Relaxed structures: Fm-3m SrO(100) on Fd-3m Gd2Ti2O7(100)

4 cells of SrO(100) on 1 of Gd2Ti2O7(100), with [01-1] along [011]; the film is strained by −1.6% and −1.6% in the plane and +1.1% along its normal. The learned potential PET-MAD placed the film on the substrate, for up to three pairs of terminations. DFT then relaxed up to 6 Å on each side of the interface, with the rest of the substrate held and the rest of the film rigid, and the same atoms of each slab alone.

The interface (16 Gd, 84 O, 28 Sr and 16 Ti atoms), relaxed in r2SCAN+rVV10:
144
Lattice="7.1646 0 0 0 7.1646 0 0 0 51.84" pbc="T T F"
O 5.513 2.291 6.599
Gd 5.752 0.437 7.851
Ti 5.379 3.554 7.854
O 6.356 5.143 8.336
O 3.74 3.996 8.454
O 3.885 0.129 8.753
O 1.278 2.473 8.878
O 5.597 2.273 9.127
O 0.008 0.127 9.484
Gd 3.258 2.054 9.716
Ti 7.054 5.514 10.109
Gd 3.554 5.621 10.114
Ti 0.162 1.99 10.159
O 0 3.735 11.01
O 5.591 5.749 11.143
O 1.519 5.792 11.081
O 1.574 1.573 11.338
O 3.566 3.656 11.268
O 5.838 1.506 11.493
O 3.573 7.155 11.886
Gd 5.361 3.546 12.539
Ti 1.835 0.036 12.603
Ti 5.386 0.123 12.582
Gd 1.836 3.604 12.603
O 0 0 13.368
O 2.122 1.461 13.836
O 5.043 1.461 13.836
O 0 3.582 13.836
O 2.122 5.704 13.836
O 5.043 5.704 13.836
O 3.582 3.582 14.303
Gd 0 1.791 15.102
Ti 3.582 1.791 15.102
Gd 0 5.373 15.102
Ti 3.582 5.373 15.102
O 3.582 0 15.901
O 0 0 16.369
O 2.122 2.122 16.369
O 5.043 2.122 16.369
O 2.122 5.043 16.369
O 5.043 5.043 16.369
O 0 3.582 16.836
Gd 1.791 0 17.635
Gd 5.373 0 17.635
Ti 1.791 3.582 17.635
Ti 5.373 3.582 17.635
O 3.582 3.582 18.434
O 3.582 0 18.902
O 1.461 2.122 18.902
O 5.704 2.122 18.902
O 1.461 5.043 18.902
O 5.704 5.043 18.902
O 0 0 19.369
Ti 0 1.791 20.168
Gd 3.582 1.791 20.168
Ti 0 5.373 20.168
Gd 3.582 5.373 20.168
O 0 3.582 20.967
O 1.461 1.461 21.435
O 5.704 1.461 21.435
O 3.582 3.582 21.435
O 1.461 5.704 21.435
O 5.704 5.704 21.435
O 3.582 0 21.902
Gd 5.412 3.586 22.686
Ti 1.765 7.068 22.691
Ti 5.366 7.107 22.672
Gd 1.78 3.669 22.753
O 7.149 7.133 23.454
O 2.291 5.721 23.776
O 5.113 5.634 23.96
O 1.994 1.47 24.123
O 5.105 1.452 24.095
O 7.148 3.569 24.074
O 3.606 3.487 24.28
Gd 7.102 1.586 25.131
Ti 3.508 1.718 25.105
Ti 3.666 5.216 25.213
Gd 6.826 5.203 25.586
O 3.634 7.124 25.73
O 1.978 4.895 26.109
O 4.845 4.804 26.516
O 0.116 0.005 26.69
O 2.972 2.159 26.906
O 0.153 3.121 27
Gd 2.127 6.989 27.397
Ti 1.822 3.552 27.567
O 1.965 5.162 28.462
Sr 6.997 1.612 29.359
O 1.782 3.014 29.402
O 1.85 0.146 29.705
Sr 7.129 5.24 29.746
Sr 3.735 1.667 29.807
Sr 3.819 5.197 29.857
O 5.392 6.996 29.914
O 5.456 3.429 29.991
O 3.63 1.661 32.334
Sr 1.817 3.394 32.335
O 0.094 5.222 32.278
O 3.599 5.206 32.328
Sr 1.826 7.056 32.264
O 0.057 1.642 32.42
Sr 5.462 3.413 32.401
Sr 5.452 7.039 32.382
Sr 0.055 1.641 34.939
Sr 3.637 1.641 34.939
O 1.846 3.432 34.939
O 5.428 3.432 34.939
Sr 0.055 5.224 34.939
Sr 3.637 5.224 34.939
O 1.846 7.015 34.939
O 5.428 7.015 34.939
O 0.055 1.641 37.541
O 3.637 1.641 37.541
Sr 1.846 3.432 37.541
Sr 5.428 3.432 37.541
O 0.055 5.224 37.541
O 3.637 5.224 37.541
Sr 1.846 7.015 37.541
Sr 5.428 7.015 37.541
Sr 0.055 1.641 40.143
Sr 3.637 1.641 40.143
O 1.846 3.432 40.143
O 5.428 3.432 40.143
Sr 0.055 5.224 40.143
Sr 3.637 5.224 40.143
O 1.846 7.015 40.143
O 5.428 7.015 40.143
O 0.055 1.643 42.74
O 3.637 1.643 42.74
Sr 1.846 3.434 42.745
Sr 5.429 3.434 42.745
O 0.055 5.225 42.74
O 3.637 5.225 42.74
Sr 1.846 7.016 42.745
Sr 5.429 7.016 42.745
O 1.846 3.429 45.243
O 5.428 3.429 45.243
O 1.846 7.011 45.243
O 5.428 7.011 45.243
Sr 0.055 1.641 45.324
Sr 3.638 1.641 45.324
Sr 0.055 5.223 45.324
Sr 3.638 5.223 45.324

The strained slab of Fm-3m SrO(100) alone (28 O and 28 Sr atoms), relaxed in r2SCAN+rVV10:
56
Lattice="7.1646 0 0 0 7.1646 0 0 0 28.8" pbc="T T F"
Sr 0.066 1.655 6.637
Sr 3.648 1.655 6.637
Sr 0.066 5.237 6.637
Sr 3.648 5.237 6.637
O 1.857 3.445 6.7
O 5.439 3.445 6.7
O 1.857 7.027 6.7
O 5.439 7.027 6.7
O 0.066 1.655 9.181
O 3.648 1.655 9.181
Sr 1.857 3.446 9.207
Sr 5.439 3.446 9.207
O 0.066 5.237 9.181
O 3.648 5.237 9.181
Sr 1.857 7.028 9.207
Sr 5.439 7.028 9.207
Sr 0.066 1.655 11.798
Sr 3.648 1.655 11.798
O 1.857 3.446 11.798
O 5.439 3.446 11.798
Sr 0.066 5.238 11.798
Sr 3.648 5.238 11.798
O 1.857 7.029 11.798
O 5.439 7.029 11.798
O 0.066 1.655 14.4
O 3.648 1.655 14.4
Sr 1.857 3.446 14.4
Sr 5.439 3.446 14.4
O 0.066 5.238 14.4
O 3.648 5.238 14.4
Sr 1.857 7.029 14.4
Sr 5.439 7.029 14.4
Sr 0.066 1.655 17.002
Sr 3.648 1.655 17.002
O 1.857 3.446 17.002
O 5.439 3.446 17.002
Sr 0.066 5.238 17.002
Sr 3.648 5.238 17.002
O 1.857 7.029 17.002
O 5.439 7.029 17.002
O 0.065 1.657 19.599
O 3.648 1.657 19.599
Sr 1.857 3.448 19.604
Sr 5.44 3.448 19.604
O 0.065 5.239 19.599
O 3.648 5.239 19.599
Sr 1.857 7.03 19.604
Sr 5.44 7.03 19.604
O 1.857 3.443 22.102
O 5.439 3.443 22.102
O 1.857 7.025 22.102
O 5.439 7.025 22.102
Sr 0.066 1.655 22.183
Sr 3.648 1.655 22.183
Sr 0.066 5.237 22.183
Sr 3.648 5.237 22.183

The interface (16 Gd, 84 O, 28 Sr and 16 Ti atoms), relaxed in r2SCAN+rVV10:
144
Lattice="7.1646 0 0 0 7.1646 0 0 0 53.76" pbc="T T F"
O 5.03 2.014 6.831
O 5.033 5.145 6.827
Ti 4.949 3.58 7.735
Gd 5.477 7.16 7.745
O 3.422 3.583 8.863
O 3.854 -0.001 9.077
O 5.863 2.287 9.147
O 5.864 4.877 9.144
O 7.136 7.164 9.574
Gd 3.678 1.801 10.241
Gd 3.675 5.367 10.242
Ti 6.974 1.732 10.422
Ti 6.972 5.425 10.424
O 0.037 3.582 11.199
O 1.577 1.48 11.362
O 1.576 5.686 11.363
O 5.633 1.466 11.608
O 3.62 3.581 11.606
O 5.631 5.698 11.608
O 3.606 7.163 12.12
Ti 1.885 0 12.71
Gd 1.781 3.582 12.732
Gd 5.349 3.583 12.851
Ti 5.394 0 12.953
O 0 0 13.6
O 2.122 1.461 14.067
O 5.043 1.461 14.067
O 0 3.582 14.067
O 2.122 5.704 14.067
O 5.043 5.704 14.067
O 3.582 3.582 14.535
Gd 0 1.791 15.334
Ti 3.582 1.791 15.334
Gd 0 5.373 15.334
Ti 3.582 5.373 15.334
O 3.582 0 16.133
O 0 0 16.6
O 2.122 2.122 16.6
O 5.043 2.122 16.6
O 2.122 5.043 16.6
O 5.043 5.043 16.6
O 0 3.582 17.068
Gd 1.791 0 17.867
Gd 5.373 0 17.867
Ti 1.791 3.582 17.867
Ti 5.373 3.582 17.867
O 3.582 3.582 18.666
O 3.582 0 19.133
O 1.461 2.122 19.133
O 5.704 2.122 19.133
O 1.461 5.043 19.133
O 5.704 5.043 19.133
O 0 0 19.601
Ti 0 1.791 20.4
Gd 3.582 1.791 20.4
Ti 0 5.373 20.4
Gd 3.582 5.373 20.4
O 0 3.582 21.199
O 1.461 1.461 21.666
O 5.704 1.461 21.666
O 3.582 3.582 21.666
O 1.461 5.704 21.666
O 5.704 5.704 21.666
O 3.582 0 22.134
Ti 1.787 0.002 22.815
Gd 1.785 3.621 22.932
Ti 5.429 0.041 22.987
Gd 5.387 3.577 22.988
O 0.018 0.01 23.59
O 2.067 1.477 24.14
O 0.036 3.628 24.157
O 5.167 1.501 24.325
O 2.029 5.728 24.265
O 5.136 5.728 24.36
O 3.619 3.616 24.532
Ti 3.432 1.774 25.301
Ti 3.471 5.463 25.387
Gd 7.15 5.52 25.458
Gd 0.174 1.836 25.564
O 3.641 0.071 26.142
O 2.341 2.31 26.606
O 0.392 0.039 26.722
O 7.125 3.712 26.816
O 2.86 4.845 26.919
Ti 1.455 3.722 27.917
Gd 2.147 0.112 28.193
O 1.213 5.26 28.817
O 1.31 2.207 28.866
O 2.9 0.122 30.341
Sr 4.708 5.497 31.146
Sr 1.063 1.984 31.219
Sr 4.702 1.962 31.163
Sr 1.063 5.465 31.195
O 6.455 0.149 31.379
O 2.95 3.734 31.413
O 6.423 3.723 31.394
Sr 6.472 0.149 33.817
O 4.654 1.906 33.797
Sr 2.9 3.736 33.828
Sr 6.465 3.735 33.838
O 4.656 5.561 33.8
Sr 2.887 0.149 33.946
O 1.128 1.92 33.856
O 1.126 5.547 33.851
O 2.891 0.15 36.44
O 6.473 0.15 36.44
Sr 1.1 1.941 36.44
Sr 4.682 1.941 36.44
O 2.891 3.732 36.44
O 6.473 3.732 36.44
Sr 1.1 5.524 36.44
Sr 4.682 5.524 36.44
Sr 2.891 0.15 39.042
Sr 6.473 0.15 39.042
O 1.1 1.941 39.042
O 4.682 1.941 39.042
Sr 2.891 3.732 39.042
Sr 6.473 3.732 39.042
O 1.1 5.524 39.042
O 4.682 5.524 39.042
O 2.891 0.15 41.644
O 6.473 0.15 41.644
Sr 1.1 1.941 41.644
Sr 4.682 1.941 41.644
O 2.891 3.732 41.644
O 6.473 3.732 41.644
Sr 1.1 5.524 41.644
Sr 4.682 5.524 41.644
Sr 2.891 0.151 44.246
Sr 6.474 0.151 44.246
O 1.099 1.943 44.241
O 4.682 1.943 44.241
Sr 2.891 3.734 44.246
Sr 6.474 3.734 44.246
O 1.099 5.525 44.241
O 4.682 5.525 44.241
O 2.891 0.147 46.745
O 6.473 0.147 46.745
O 2.891 3.729 46.745
O 6.473 3.729 46.745
Sr 1.1 1.941 46.825
Sr 4.682 1.941 46.825
Sr 1.1 5.523 46.825
Sr 4.682 5.523 46.825
